Relaxed structures from a DFT study of Co(CH3C(O)CHC(CH2)O)(acac) adsorbed on Si-terminated CoSi2(111)

They can include metastable forms and reference structures, such as a clean host or a free molecule. Learned potentials proposed many of the starting structures, and made any amorphous part.

A slab (C10Co49H13O4Si96), relaxed in rev-vdW-DF2 with the first 72 atoms held:
172
Lattice="13.1029 0 0 -6.5515 11.3475 0 0 0 30" pbc="T T F"
Si 4.368 0 6
Si 10.919 0 6
Si 1.092 1.891 6
Si 7.643 1.891 6
Si -2.184 3.783 6
Si 4.368 3.783 6
Si 1.092 5.674 6
Si 7.643 5.674 6
Si -2.184 7.565 6
Si 4.368 7.565 6
Si -5.46 9.456 6
Si 1.092 9.456 6
Co 2.184 0 6.772
Co 8.735 0 6.772
Co -1.092 1.891 6.772
Co 5.46 1.891 6.772
Co 2.184 3.783 6.772
Co 8.735 3.783 6.772
Co -1.092 5.674 6.772
Co 5.459 5.674 6.772
Co -4.368 7.565 6.772
Co 2.184 7.565 6.772
Co -1.092 9.456 6.772
Co 5.459 9.456 6.772
Si 0 0 7.544
Si 6.551 0 7.544
Si 3.276 1.891 7.544
Si 9.827 1.891 7.544
Si 0 3.783 7.544
Si 6.551 3.783 7.544
Si -3.276 5.674 7.544
Si 3.276 5.674 7.544
Si 0 7.565 7.544
Si 6.551 7.565 7.544
Si -3.276 9.456 7.544
Si 3.276 9.456 7.544
Si 2.184 0 9.088
Si 8.735 0 9.088
Si -1.092 1.891 9.088
Si 5.46 1.891 9.088
Si 2.184 3.783 9.088
Si 8.735 3.783 9.088
Si -1.092 5.674 9.088
Si 5.459 5.674 9.088
Si -4.368 7.565 9.088
Si 2.184 7.565 9.088
Si -1.092 9.456 9.088
Si 5.459 9.456 9.088
Co 0 0 9.861
Co 6.551 0 9.861
Co 3.276 1.891 9.861
Co 9.827 1.891 9.861
Co 0 3.783 9.861
Co 6.551 3.783 9.861
Co -3.276 5.674 9.861
Co 3.276 5.674 9.861
Co 0 7.565 9.861
Co 6.551 7.565 9.861
Co -3.276 9.456 9.861
Co 3.276 9.456 9.861
Si 4.368 0 10.633
Si 10.919 0 10.633
Si 1.092 1.891 10.633
Si 7.643 1.891 10.633
Si -2.184 3.783 10.633
Si 4.368 3.783 10.633
Si 1.092 5.674 10.633
Si 7.643 5.674 10.633
Si -2.184 7.565 10.633
Si 4.368 7.565 10.633
Si -5.46 9.456 10.633
Si 1.092 9.456 10.633
Si 6.555 0.002 12.187
Si 13.091 0.005 12.174
Si 3.26 1.882 12.185
Si 9.817 1.886 12.18
Si -0.019 3.776 12.183
Si 6.559 3.769 12.193
Si 3.274 5.658 12.179
Si 9.828 5.664 12.181
Si 0.005 7.576 12.186
Si 6.554 7.563 12.186
Si 3.271 9.445 12.173
Si -3.28 9.456 12.185
Co 1.071 1.889 12.943
Co 4.361 3.767 12.938
Co 1.088 5.667 12.929
Co 7.644 5.672 12.941
Co -2.181 7.565 12.943
Co 4.369 7.551 12.929
Co 7.631 9.471 12.932
Co -2.182 11.343 12.932
Co 4.357 11.34 12.926
Co 7.649 1.878 12.968
Co 10.904 3.766 12.963
Co 1.104 9.475 12.965
Si 2.184 0.005 13.71
Si 5.463 1.88 13.725
Si 11.995 1.888 13.741
Si 2.168 3.772 13.708
Si 8.724 3.785 13.748
Si -1.099 5.663 13.694
Si 5.46 5.661 13.699
Si -4.369 7.572 13.68
Si 2.186 7.566 13.681
Si 5.453 9.437 13.706
Si -1.082 9.466 13.719
Si 8.742 0.007 13.786
Si 4.335 3.758 15.24
Si 1.091 5.656 15.238
Si 4.363 7.558 15.243
Si 7.599 9.473 15.234
Si -2.179 11.337 15.242
Si 4.375 11.313 15.17
Si 1.054 1.876 15.25
Si 7.68 1.871 15.296
Si 10.891 3.757 15.293
Si 7.657 5.693 15.256
Si -2.167 7.594 15.258
Si 1.148 9.489 15.294
Co 5.463 1.855 16.027
Co 2.15 3.747 16.017
Co 8.672 3.835 16.031
Co -1.087 5.663 15.973
Co 5.456 5.666 15.996
Co -4.374 7.623 15.961
Co 2.2 7.551 15.956
Co 5.399 9.438 16.014
Co -1.047 9.472 16.026
Co -4.36 11.334 16.017
Co 11.926 1.841 16.069
Co 8.823 0.044 16.161
Si 6.437 3.765 16.626
Si 6.545 7.567 16.624
Si 0.103 0.024 16.728
Si 6.593 0 16.725
Si 3.279 1.878 16.698
Si -0.038 3.758 16.681
Si 3.262 5.631 16.657
Si -3.256 5.783 16.697
Si 0.003 7.545 16.653
Si -3.238 9.46 16.681
Si 3.123 9.403 17.004
Si 9.895 1.777 17.128
Co 4.58 11.127 17.562
O 9.149 3.191 17.939
C 9.487 5.409 18.628
H 8.398 5.586 18.662
O 2.657 8.955 18.656
O 10.508 1.293 18.848
C 9.813 4.009 18.789
H 1.709 6.512 19.135
O 5.229 10.168 19.129
H -3.074 6.081 19.305
C 3.166 8.032 19.447
H 7.582 9.013 19.421
C 10.795 3.486 19.629
C 5.458 9.025 19.631
C 11.121 2.131 19.656
C 4.506 7.977 19.786
H -0.097 1.204 19.886
C 2.169 7.055 19.979
C 6.837 8.838 20.215
H -1.797 4.168 20.307
H 4.828 7.113 20.368
C 12.185 1.571 20.529
H 1.356 7.608 20.477
H 6.986 7.838 20.642
H 2.617 6.341 20.68
H 7.014 9.597 20.994
H 11.811 0.699 21.083
H -0.529 2.325 21.223
